Relaxed structures: amorphous Zn55In24Ga21 oxide

A learned potential made each cell by melting and quenching, and DFT then relaxed it at 0 K.

A cell of the glass, with its volume free (Ga9In11O55Zn25), relaxed in r2SCAN+rVV10:
100
Lattice="10.9567 0 0 0 10.9567 0 0 0 10.9567" pbc="T T T"
Zn 0.51 6.646 0.053
O 9.522 7.27 0.198
O 0.061 3.259 0.342
In 5.522 8.999 0.47
O 1.844 5.316 0.574
Zn 7.794 6.489 0.727
O 3.438 8.534 0.727
Zn 3.389 6.516 0.762
O 8.278 4.582 0.877
O 1.731 0.253 1.048
In 6.826 3.09 0.976
Zn 9.22 9.089 0.984
O 7.607 1.237 1.282
O 4.473 1.91 1.268
Zn 3.499 0.373 1.924
O 7.5 9.189 1.938
In 0.816 4.182 2.069
O 5.017 10.106 2.177
O 4.404 6.551 2.418
Zn 6.668 0.054 2.482
O 10.366 9.351 2.496
O 5.892 3.782 2.705
Ga 4.224 2.932 2.785
Zn 8.764 4.826 2.849
O 7.577 6.452 2.803
O 1.936 7.247 2.83
Zn 0.878 10.698 2.752
O 10.478 5.751 2.903
In 3.636 8.586 2.983
O 2.734 3.923 3.126
Zn 0.119 7.661 3.204
Zn 5.869 5.679 3.283
Ga 7.328 8.147 3.492
O 2.682 10.435 3.501
O 0.22 3.315 3.848
O 8.358 3.34 3.944
Zn 9.242 10.301 3.895
In 3.023 5.91 4.114
O 7.505 0.511 4.207
O 4.6 1.804 4.208
O 10.764 0.438 4.274
O 5.67 8.237 4.265
Zn 9.766 2.199 4.547
In 6.593 2.451 4.493
Zn 10.753 5.219 4.779
Zn 1.848 3.152 4.871
O 4.921 5.338 4.933
O 8.303 8.896 4.884
O 3.196 7.86 5.146
Zn 3.339 0.291 5.175
O 0.067 7.663 5.211
O 1.702 5.041 5.508
Zn 6.858 10.306 5.603
Ga 4.807 8.398 5.88
O 2.161 1.698 6.028
Ga 1.591 8.345 6.029
O 4.861 10.293 6.01
Ga 0.341 0.331 6.145
O 1.777 10.137 6.19
Zn 9.563 8.349 6.319
O 10.049 1.704 6.444
O 6.443 3.167 6.427
O 10.024 4.983 6.528
Ga 5.411 4.749 6.568
O 10.143 10.071 7.168
In 0.917 5.487 7.483
O 7.154 10.247 7.472
Zn 10.086 3.171 7.586
O 3.939 4.377 7.594
Zn 8.527 5.64 7.643
O 6.596 5.673 7.637
O 1.758 7.336 7.567
O 5.018 8.12 7.674
In 2.984 2.526 7.761
O 9.196 7.436 7.982
O 1.052 3.401 8.186
In 5.128 10.357 8.21
Ga 8.774 10.728 8.18
O 4.769 1.506 8.354
In 6.915 2.717 8.379
O 8.665 3.95 8.701
Zn 3.238 7.785 8.67
Zn 5.921 6.884 8.937
O 8.279 1.319 9.05
O 3.257 9.735 9.005
Zn 4.316 4.55 9.544
O 0.137 5.401 9.502
Ga 9.846 8.19 9.488
O 4.062 6.405 9.834
O 3.004 3.085 9.924
O 9.012 9.829 9.969
O 5.881 3.39 10.101
Ga 1.329 3.92 10.088
O 0.66 8.363 10.084
Zn 4.541 1.73 10.312
O 5.782 10.704 10.252
Zn 9.556 4.219 10.383
Zn 7.647 0.293 10.586
O 6.607 7.484 10.598
In 2.043 9.763 10.631

A cell of the glass, with its volume free (Ga10In10O54Zn24), relaxed in r2SCAN+rVV10:
98
Lattice="10.7466 0 0 0 10.7466 0 0 0 10.7466" pbc="T T T"
O 9.482 10.319 0.007
O 3.382 1.65 0.262
O 6.164 6.921 0.4
O 3.317 7.566 0.488
O 0.499 2.326 0.622
O 5.75 9.989 0.775
In 10.555 4.249 1.081
Ga 3.071 5.896 1.26
O 8.421 4.672 1.414
Ga 9.481 7.874 1.43
O 0.44 8.586 1.419
O 7.667 1.197 1.516
Ga 2.05 1.897 1.485
Ga 6.217 8.351 1.495
O 5.545 2.892 1.803
O 1.249 5.76 1.771
Zn 7.514 3.043 1.946
Zn 5.627 0.882 2.138
O 7.995 8.733 2.124
O 4.199 5.505 2.641
O 1.686 0.583 2.716
Zn 8.269 10.598 2.735
Ga 0.727 9.828 2.758
O 2.591 3.008 2.892
O 9.666 6.842 3.012
O 10.334 3.747 3.123
Zn 4.418 3.686 3.173
O 4.223 0.14 3.315
Ga 0.791 6.864 3.26
O 5.711 8.102 3.261
Zn 8.726 4.959 3.359
O 9.991 10.677 3.584
O 1.491 8.498 3.823
O 6.733 0.197 3.913
O 7.934 3.029 3.96
Zn 1.34 4.012 3.97
Zn 5.311 6.322 3.962
Zn 7.987 7.716 3.996
Ga 5.355 9.702 4.169
In 9.875 2.039 4.292
In 2.848 1.364 4.416
O 7.319 5.876 4.383
O 1.093 5.735 4.669
O 4.516 2.731 4.929
In 6.677 1.885 5.198
O 0.98 2.496 5.274
O 8.204 8.824 5.46
Zn 2.229 9.143 5.485
Zn 9.665 10.005 5.49
O 4.344 5.784 5.588
O 4.881 8.979 5.75
O 8.829 1.13 5.841
Zn 2.321 6.049 6.018
O 2.881 0.171 6.097
In 7.737 5.091 6.313
O 0.495 9.653 6.442
O 6.454 3.511 6.694
In 4.326 3.999 6.687
O 2.617 7.747 6.814
O 6.235 0.796 6.973
In 4.882 7.302 7.047
Zn 0.53 3.23 7.093
O 9.349 4.112 7.248
Zn 7.981 8.172 7.242
O 2.16 4.484 7.327
O 6.881 6.635 7.303
In 4.563 10.354 7.333
Zn 8.206 0.507 7.496
Zn 1.409 0.021 7.723
Zn 0.906 8.027 7.665
O 9.765 7.555 7.941
Zn 6.136 2.324 8.243
O 0.852 1.791 8.446
O 4.201 2.972 8.497
O 4.334 5.911 8.542
O 5.122 8.761 8.594
O 8.093 9.669 8.571
O 3.169 0.042 8.822
Ga 8.645 3.54 8.936
Ga 2.662 5.311 8.997
O 8.669 1.702 9.061
Zn 2.659 1.944 9.131
Zn 10.187 6.1 9.083
O 0.742 9.32 9.24
O 1.341 6.539 9.328
Ga 9.633 8.931 9.432
O 6.985 4.088 9.654
O 10.009 4.399 9.84
O 5.847 1.331 9.865
Zn 4.754 7.383 9.888
Zn 10.443 1.166 10.002
Zn 4.384 10.684 10.311
In 7.528 0.24 10.398
O 9.126 7.292 10.496
Zn 1.649 8.191 10.534
In 4.933 3.244 10.569
O 3.201 4.557 10.677
Zn 7.532 5.684 10.729

A cell of the glass, with its volume free (Ga9In11O55Zn25), relaxed in r2SCAN+rVV10:
100
Lattice="10.7909 0 0 0 10.7909 0 0 0 10.7909" pbc="T T T"
O 2.089 9.46 0.143
Ga 6.407 0.946 0.243
Zn 7.378 5.288 0.521
Zn 3.414 0.12 0.617
O 2.035 1.497 0.644
Ga 2.821 7.84 0.636
O 9.841 9.257 0.586
O 8.316 7.003 0.652
Ga 10.306 7.487 0.756
Zn 9.736 3.434 0.892
O 3.357 4.566 0.857
In 0.235 0.106 1.022
O 7.203 10.293 1.008
O 1.39 6.585 1.14
O 5.702 2.306 1.256
O 9.835 1.728 1.672
Zn 2.375 3.004 1.776
O 4.061 7.492 1.926
O 6.53 5.432 2.297
O 9.2 4.653 2.394
O 4.039 10.506 2.371
In 4.492 5.479 2.484
O 10.149 7.341 2.651
In 8.115 6.8 2.791
Zn 5.115 8.914 2.75
Zn 7.869 10.325 2.848
In 0.305 5.496 2.901
O 1.051 0.127 2.991
O 3.835 3.48 3.133
O 1.152 3.608 3.201
O 7.035 8.521 3.194
In 5.278 2.072 3.329
In 10.603 1.874 3.609
Ga 2.738 10.458 3.685
O 6.475 0.559 4.023
Zn 8.143 4.188 4.018
O 9.173 0.194 4.062
O 3.748 5.841 4.468
Zn 2.629 4.05 4.582
O 6.582 3.231 4.652
O 4.609 8.87 4.664
Zn 0.012 9.979 4.684
O 3.528 0.97 4.764
O 8.499 6.06 4.811
O 0.831 6.191 4.824
Zn 2.434 7.352 4.773
O 1.903 9.231 4.859
O 9.397 2.976 5
Zn 6.511 8.24 5.015
Zn 7.879 1.494 5.112
O 0.497 1.102 5.572
Ga 10.065 6.845 5.557
In 5.197 10.71 5.648
O 9.881 8.653 5.794
Ga 4.552 6.222 6.139
Zn 2.28 1.493 6.194
O 2.297 3.392 6.263
O 6.234 6.92 6.384
O 6.836 9.592 6.394
Zn 5.942 3.433 6.514
Ga 10.148 2.226 6.559
Zn 8.68 9.893 6.634
Zn 7.75 5.78 6.743
O 3.141 7.236 6.705
Zn 2.651 9.218 6.707
O 5.363 1.668 6.892
O 8.751 1.04 6.966
O 9.596 6.314 7.33
O 7.596 3.997 7.441
O 4.792 4.92 7.44
O 4.298 9.85 7.462
Zn 3.07 4.1 7.807
Zn 5.875 8.691 7.828
O 1.159 8.662 7.938
O 2.168 0.785 8.084
O 10.631 3.048 8.11
Zn 10.082 8.077 8.314
Zn 2.14 7.054 8.357
In 4.249 0.979 8.458
O 1.699 5.193 8.708
O 8.716 9.441 8.671
Zn 8.973 0.653 8.942
In 10.319 4.985 8.883
Zn 1.285 10.097 9.147
Ga 7.4 3.475 9.167
O 3.483 2.845 9.292
Zn 5.164 6.136 9.256
O 6.267 7.728 9.38
In 1.331 2.281 9.507
O 10.748 0.639 9.743
O 7.437 1.688 9.653
O 10.596 6.883 9.806
O 3.347 6.799 9.943
O 6.046 4.53 10.023
O 4.919 0.199 10.216
O 8.743 4.273 10.189
In 7.8 8.773 10.468
Ga 2.01 5.325 10.593
Zn 4.637 3.356 10.776
O 0.676 3.954 10.774

A cell of the glass, with its volume free (Ga9In11O54Zn24), relaxed in r2SCAN+rVV10:
98
Lattice="10.6371 0 0 0 10.6371 0 0 0 10.6371" pbc="T T T"
Zn 7.522 4.12 0.116
O 3.196 1.192 0.271
O 0.386 1.42 0.447
Ga 2.373 7.761 0.398
O 0.643 7.273 0.644
Zn 10.401 3.231 1.008
O 5.972 3.266 0.952
O 2.759 3.815 1.137
O 9.059 4.803 1.132
Zn 6.982 8.206 1.239
Ga 9.615 0.445 1.286
Zn 6.594 1.429 1.255
O 2.683 9.395 1.264
Zn 4.091 2.469 1.392
O 6.364 6.212 1.505
O 3.512 6.709 1.492
Zn 1.779 0.563 1.659
O 8.76 7.686 1.72
O 5.466 9.216 1.794
Zn 5.645 4.643 2.218
O 8.132 0.954 2.336
O 0.11 9.992 2.258
Zn 2.814 5.163 2.461
Zn 8.177 5.946 2.481
Zn 10.615 7.969 2.515
O 5.118 1.415 2.726
O 10.198 2.609 2.793
In 3.723 8.45 2.899
Zn 5.993 10.399 3.361
O 1.826 1.293 3.468
O 1.734 8.215 3.716
Ga 8.764 2.088 3.836
Zn 1.134 3.128 3.777
O 4.686 4.312 3.756
O 1.529 5.061 3.829
O 7.377 6.349 4.254
In 0.429 10.006 4.295
Zn 5.252 2.541 4.369
O 9.841 8.274 4.371
O 4.287 9.937 4.377
O 4.268 7.194 4.481
Zn 3.112 0.735 4.695
O 7.039 1.889 4.847
O 8.851 3.788 4.787
Ga 8.168 7.881 4.919
O 6.96 9.36 4.853
O 9.559 0.762 5.093
In 2.139 6.675 5.127
In 5.464 5.68 5.198
Zn 10.229 4.789 5.723
O 3.834 2.196 5.814
O 0.956 3.243 5.892
In 4.981 8.716 5.926
O 1.62 10.615 5.957
In 7.655 0.313 6.136
Ga 7.725 3.547 6.237
Zn 0.304 1.464 6.34
O 3.328 5.265 6.325
O 0.511 6.316 6.431
Ga 2.671 3.574 6.545
O 6.058 4.214 6.495
O 2.97 8.101 6.749
O 8.46 7.756 6.779
O 5.649 7.012 7.033
O 5.556 10.27 7.228
O 8.205 2.148 7.34
O 8.851 4.744 7.373
Ga 1.992 9.497 7.417
Ga 10.169 7.441 7.47
In 4.222 1.239 7.696
Zn 3.737 6.654 7.821
In 7.497 6.47 8.148
O 0.344 8.997 8.056
O 8.019 10.453 8.134
O 0.183 1.425 8.265
O 2.782 2.847 8.287
Zn 5.298 4.148 8.351
O 5.672 2.311 8.588
In 9.713 3.206 8.579
O 2.892 10.554 8.625
Zn 6.538 9.423 8.806
Zn 9.858 10.469 8.814
Ga 7.247 1.445 8.984
O 9.452 6.866 9.136
O 3.878 5.301 9.203
O 6.589 5.154 9.421
Zn 1.74 1.397 9.532
O 3.713 8.047 9.744
O 6.681 7.87 9.823
O 0.48 4.118 9.882
Zn 2.503 4.07 9.882
O 8.392 2.444 10.082
O 6.208 0.286 10.253
Zn 10.294 5.739 10.543
In 5.118 6.484 10.472
O 9.117 10.013 10.517
Zn 9.456 8.185 10.576
In 4.276 10.06 10.626

A cell of the glass, with its volume free (Ga10In10O54Zn24), relaxed in r2SCAN+rVV10:
98
Lattice="10.8429 0 0 0 10.8429 0 0 0 10.8429" pbc="T T T"
Zn 1.323 2.731 0.016
In 8.309 4.38 0.182
O 5.352 9.954 0.169
O 3.012 1.661 0.26
O 1.733 4.559 0.271
O 7.825 8.169 0.58
Zn 6.343 0.739 0.724
O 1.938 9.523 0.929
Zn 8.85 9.917 0.91
O 9.692 5.668 0.994
O 0.316 1.407 1.189
O 8.645 2.638 1.349
O 4.891 6.934 1.438
Zn 2.029 0.455 1.525
O 6.769 4.783 1.625
Zn 0.594 5.202 1.661
In 3.816 2.967 1.804
In 5.96 8.733 1.773
O 10.08 9.017 2.126
O 7.36 10.537 2.062
O 5.539 1.84 2.236
In 8.948 7.136 2.179
Ga 1.084 8.568 2.192
O 1.456 6.801 2.348
Zn 3.354 6.543 2.552
In 10.179 2.199 2.821
In 7.103 3.087 2.892
O 3.224 4.556 2.874
O 2.844 1.31 3.113
O 0.404 3.917 3.154
Zn 5.982 5.903 3.223
O 7.163 7.506 3.165
O 4.614 9.458 3.186
Zn 4.64 0.469 3.439
Zn 7.478 0.286 3.867
O 8.501 2.021 4.143
Ga 1.913 4.255 4.14
O 4.476 6.739 4.145
O 1.189 8.885 4.069
Zn 10.352 9.884 4.069
O 9.67 7.022 4.224
O 0.171 0.883 4.308
O 6.146 4.225 4.299
Ga 1.891 1.349 4.785
Ga 0.563 7.229 4.792
Zn 8.129 8.063 4.807
Zn 4.872 8.535 4.823
O 5.839 0.549 5.034
O 8.682 10.008 4.961
O 1.641 5.783 5.124
O 2.582 2.988 5.331
Zn 3.45 6.228 5.671
Zn 9.519 1.463 5.857
O 6.571 8.515 5.865
O 2.769 0.237 5.991
Ga 5.902 4.245 6.103
O 3.647 8.044 6.446
Zn 7.129 10.305 6.413
O 0.503 7.985 6.524
In 4.586 1.195 6.627
O 0.212 2.256 6.687
O 4.325 4.923 6.746
O 7.137 5.495 6.72
In 2.055 9.348 6.91
O 6.091 2.667 7.126
Zn 2.816 3.791 7.16
Zn 6.505 7.179 7.165
O 8.409 0.683 7.378
O 5.802 10.812 7.839
Zn 10.79 3.706 7.98
Zn 1.184 1.265 8.094
O 1.57 4.865 8.104
O 3.259 2.057 8.17
Zn 7.918 4.65 8.189
In 10.582 6.987 8.151
Zn 3.99 7.505 8.265
Ga 7.134 1.678 8.444
O 9.712 5.205 8.441
O 0.704 10.213 8.408
O 8.917 8.261 8.507
Zn 9.52 10.208 8.528
O 5.996 8.089 8.83
O 3.359 9.39 8.778
Ga 5.146 9.8 9.238
O 8.156 3.061 9.291
O 0.184 2.333 9.41
O 3.824 6.19 9.53
O 1.168 7.32 9.608
Ga 2.073 5.663 9.695
Ga 7.642 7.656 9.697
Ga 4.211 2.267 9.771
O 7.209 5.809 9.794
O 5.909 1.551 9.87
Zn 1.758 9.171 9.919
O 8.698 0.064 10.153
Zn 9.605 1.684 10.559
O 4.525 3.757 10.803
In 5.35 5.607 10.818

A cell of the glass, with its volume free (Ga9In11O55Zn25), relaxed in r2SCAN+rVV10:
100
Lattice="10.6709 0 0 0 10.6709 0 0 0 10.6709" pbc="T T T"
O 10.125 3.112 0.127
Ga 3.285 4.196 0.417
Ga 8.546 4.156 0.539
Zn 3.444 1.011 0.637
Ga 10.2 6.808 0.558
O 2.285 2.607 0.68
O 1.927 5.59 0.737
O 8.54 7.726 0.673
O 9.221 0.131 0.811
Zn 6.013 2.602 0.837
Ga 2.397 8.623 0.959
Zn 5.362 7.656 1.154
O 6.129 9.51 1.236
O 0.538 8.209 1.365
Zn 0.581 3.878 1.545
O 9.618 5.398 1.604
Zn 8.037 9.421 1.648
O 2.594 10.286 1.624
O 3.581 7.621 1.931
O 4.906 1.564 2.009
O 7.313 3.769 2.016
O 3.966 4.502 2.221
Zn 9.604 0.772 2.63
O 6.261 6.643 2.554
Zn 8.208 6.53 2.692
Zn 5.849 0.051 2.765
Zn 5.796 4.81 2.754
In 2.548 6.045 2.857
O 10.083 2.573 3.057
O 7.781 0.3 3.151
Zn 3.985 2.819 3.248
O 1.282 4.472 3.241
Ga 10.613 8.519 3.167
O 8.799 8.307 3.314
Zn 2.143 0.008 3.379
O 0.189 10.261 3.686
In 8.292 3.388 3.812
O 2.419 1.934 3.916
O 0.939 7.286 4.134
Zn 5.405 7.495 4.1
Ga 0.816 2.929 4.247
O 8.499 5.401 4.306
O 5.864 9.368 4.274
O 5.415 3.71 4.474
Zn 7.844 9.668 4.601
O 3.586 6.645 4.661
Zn 10.365 5.883 4.794
O 2.683 9.961 5.08
O 7.977 2.163 5.404
O 0.111 4.113 5.543
Zn 4.605 9.797 5.625
O 6.061 6.63 5.728
O 0.482 1.596 5.786
Zn 6.125 2.357 5.835
In 4.528 5.118 5.828
Zn 0.051 10.384 5.757
In 2.253 7.934 5.858
O 4.749 0.983 6.046
In 2.682 1.474 5.992
Zn 7.889 6.02 6.212
O 8.906 9.701 6.194
O 2.95 3.696 6.279
O 9.85 6.451 6.629
In 9.445 2.658 6.829
Ga 1.372 4.517 6.883
O 0.987 9.172 7.108
O 2.008 6.238 7.181
O 3.917 8.722 7.184
O 8.119 4.303 7.358
Zn 10.048 8.071 7.547
O 5.613 2.741 7.723
In 5.498 7.464 7.742
O 4.92 5.407 7.911
O 7.55 7.239 7.863
Ga 8.266 10.232 7.864
Zn 5.126 0.909 8.093
O 2.664 1.516 8.053
O 0.197 3.681 8.106
Zn 3.878 3.449 8.217
O 6.479 10.143 8.238
O 9.099 1.164 8.279
Zn 9.535 5.302 8.341
In 2.496 9.996 8.563
In 6.557 4.241 8.844
O 9.113 8.994 9.03
O 2.493 4.251 9.233
In 2.013 6.306 9.312
In 1.174 2.373 9.506
O 10.597 6.575 9.454
O 4.219 0.14 9.708
Ga 7.764 7.386 9.688
O 1.086 0.265 9.809
O 2.524 8.259 9.828
O 7.992 5.436 9.922
O 5.871 7.683 9.916
Zn 5.783 9.721 10.04
Zn 8.927 1.538 10.183
O 7.473 2.788 10.262
Zn 10.34 9.814 10.275
O 4.963 3.811 10.364
